Relaxed structures from a DFT study of ZrCl4 adsorbed on dried amorphous SiO2, with strained, exposed Si and 1.4 free OH per nm²

They can include metastable forms and reference structures, such as a clean host or a free molecule. Learned potentials proposed many of the starting structures, and made any amorphous part.

A slab (Cl4H8O58Si29Zr), relaxed in r2SCAN+rVV10 with the first 34 atoms held:
100
Lattice="12.0481 0 0 -0.1842 12.0409 0 0 0 31" pbc="T T F"
H 6.495 8.504 5
H 1.397 2.37 5.221
H 5.891 4.253 5.189
H 11.44 11.547 5.236
O 0.269 11.591 5.618
O 0.771 2.226 5.933
O 8.161 3.645 6.092
H 10.633 4.226 6.212
Si 6.606 3.958 6.436
Si 6.571 8.685 6.449
Si 0.771 0.764 6.654
O 7.192 10.182 6.744
H 2.94 4.14 6.884
Si 9.444 3.98 7.027
O 5.941 2.668 7.147
O 7.549 7.546 7.092
O 5.076 8.57 7.086
O 2.237 0.405 7.21
O 6.488 5.182 7.481
O 9.145 0.083 7.704
O 11.695 0.874 7.784
O 9.067 5.368 7.81
O 3.884 10.753 7.875
O 9.703 2.679 7.951
Si 7.654 6.183 7.968
Si 7.948 10.878 8
Si 3.326 0.06 8.346
Si 10.2 1.178 8.301
Si 4.285 9.267 8.312
O 8.806 9.659 8.647
O 2.967 8.441 8.835
O 6.863 11.426 9.101
O 5.329 9.28 9.562
O 2.308 11.819 9.685
Si 2.978 4.294 8.356
O 3.065 5.887 8.525
Si 5.341 2.507 8.635
O 4.485 1.143 8.651
O 4.336 3.7 9.004
O 1.747 3.637 9.207
O 6.595 2.649 9.646
O 7.39 6.402 9.552
Si 2.862 7.042 9.608
O 10.466 1.074 9.869
O 1.41 6.797 10.288
Si 9.115 9.53 10.276
O 9.178 3.247 10.539
O 4.099 7.129 10.664
O 10.532 10.158 10.732
Si 7.072 11.626 10.681
Si 7.74 2.52 10.754
Si 1.376 3.32 10.767
O 9.014 7.997 10.784
O 8.119 0.941 10.853
Si 10.462 2.295 10.921
O 11.815 3.156 10.883
Si 7.734 7.018 11.004
Si 5.048 8.425 10.959
O 7.96 10.342 11.084
Si 2.029 0.29 11.163
O 2.095 1.929 11.23
O 6.456 7.875 11.527
O 0.311 11.91 11.497
O 5.795 11.93 11.639
O 1.79 4.624 11.678
Si 1.222 6.163 11.776
O 4.323 9.389 12.025
Si 11.342 10.754 12.016
O 8.07 5.902 12.14
O 7.237 2.979 12.192
O 10.214 1.594 12.336
O 2.819 11.628 12.251
O 11.757 6.101 12.369
O 0.225 9.554 12.578
O 1.948 7.312 12.694
Si 3.611 10.44 13.034
O 10.255 11.325 13.142
Si 9.332 0.518 13.227
Si 6.256 0.087 13.275
O 7.692 11.719 13.312
Cl 4.766 5.245 13.422
Si 1.21 8.579 13.436
Si 8.308 5.651 13.728
Si 7.537 2.638 13.75
O 2.475 9.563 13.877
O 4.841 11.205 13.858
O 6.257 1.584 13.983
Si 11.427 6.351 13.963
O 9.8 6.179 14.104
O 8.823 1.743 14.247
O 7.882 4.166 14.272
O 0.093 7.782 14.378
O 7.286 6.627 14.605
H 7.543 7.549 14.734
O 0.075 5.242 14.91
H 11.691 4.393 15.026
Zr 5.107 6.396 15.456
Cl 5.602 8.723 15.69
Cl 2.877 6.601 16.128
Cl 5.968 4.996 17.114

A slab (Cl4H8O58Si29Zr), relaxed in r2SCAN+rVV10 with the first 34 atoms held:
100
Lattice="12.0481 0 0 -0.1842 12.0409 0 0 0 31" pbc="T T F"
H 6.495 8.504 5
H 1.397 2.37 5.221
H 5.891 4.253 5.189
H 11.44 11.547 5.236
O 0.269 11.591 5.618
O 0.771 2.226 5.933
O 8.161 3.645 6.092
H 10.633 4.226 6.212
Si 6.606 3.958 6.436
Si 6.571 8.685 6.449
Si 0.771 0.764 6.654
O 7.192 10.182 6.744
H 2.94 4.14 6.884
Si 9.444 3.98 7.027
O 5.941 2.668 7.147
O 7.549 7.546 7.092
O 5.076 8.57 7.086
O 2.237 0.405 7.21
O 6.488 5.182 7.481
O 9.145 0.083 7.704
O 11.695 0.874 7.784
O 9.067 5.368 7.81
O 3.884 10.753 7.875
O 9.703 2.679 7.951
Si 7.654 6.183 7.968
Si 7.948 10.878 8
Si 3.326 0.06 8.346
Si 10.2 1.178 8.301
Si 4.285 9.267 8.312
O 8.806 9.659 8.647
O 2.967 8.441 8.835
O 6.863 11.426 9.101
O 5.329 9.28 9.562
O 2.308 11.819 9.685
Si 3.163 4.303 8.314
O 3.22 5.898 8.452
Si 5.407 2.465 8.639
O 4.472 1.154 8.662
O 4.501 3.732 9.025
O 1.956 3.588 9.105
O 6.742 2.487 9.535
O 7.329 6.394 9.54
Si 2.888 7.013 9.538
O 10.44 1.156 9.92
O 1.381 6.729 10.07
O 11.779 3.377 10.234
Si 9.062 9.441 10.257
Si 1.318 3.334 10.556
O 10.51 10.035 10.607
O 4.065 7.094 10.655
Si 7.066 11.553 10.702
Si 7.742 2.388 10.777
O 9.145 3.207 10.757
O 8.952 7.918 10.794
Si 10.603 2.475 10.876
Si 4.997 8.409 10.948
O 8.141 0.829 10.963
Si 7.654 6.956 11.017
Si 1.9 0.258 11.119
O 7.924 10.248 11.09
O 1.837 1.907 11.177
O 0.201 11.801 11.38
Si 1.066 6.143 11.54
O 6.39 7.845 11.544
O 1.63 4.602 11.561
O 5.78 11.77 11.681
Si 11.205 10.691 11.913
O 11.561 6.142 12.043
O 4.178 9.352 11.966
O 6.944 2.837 12.082
O 7.943 5.794 12.11
O 2.663 11.586 12.227
O 11.087 2.324 12.43
O 1.771 7.255 12.515
O 0.003 9.482 12.588
O 10.006 11.304 12.85
Si 3.404 10.354 12.983
Si 1.028 8.476 13.329
Si 5.9 11.873 13.337
Si 7.456 2.396 13.558
O 7.35 11.166 13.646
O 8.775 1.421 13.682
Si 8.186 5.432 13.692
Si 11.283 6.202 13.66
O 2.29 9.432 13.797
Si 8.829 11.843 13.841
O 4.591 11.064 13.881
O 6.226 1.354 13.969
O 9.742 5.902 13.978
O 7.903 3.867 14.128
Zr -0.022 2.506 14.162
O 0.035 4.881 14.284
O -0.025 7.552 14.253
Cl 2.298 3.135 14.431
H 0.972 4.992 14.519
Cl 0.608 0.272 14.602
O 7.191 6.267 14.646
H 7.157 7.222 14.569
Cl 9.361 11.379 15.738
Cl 10.641 2.798 16.03
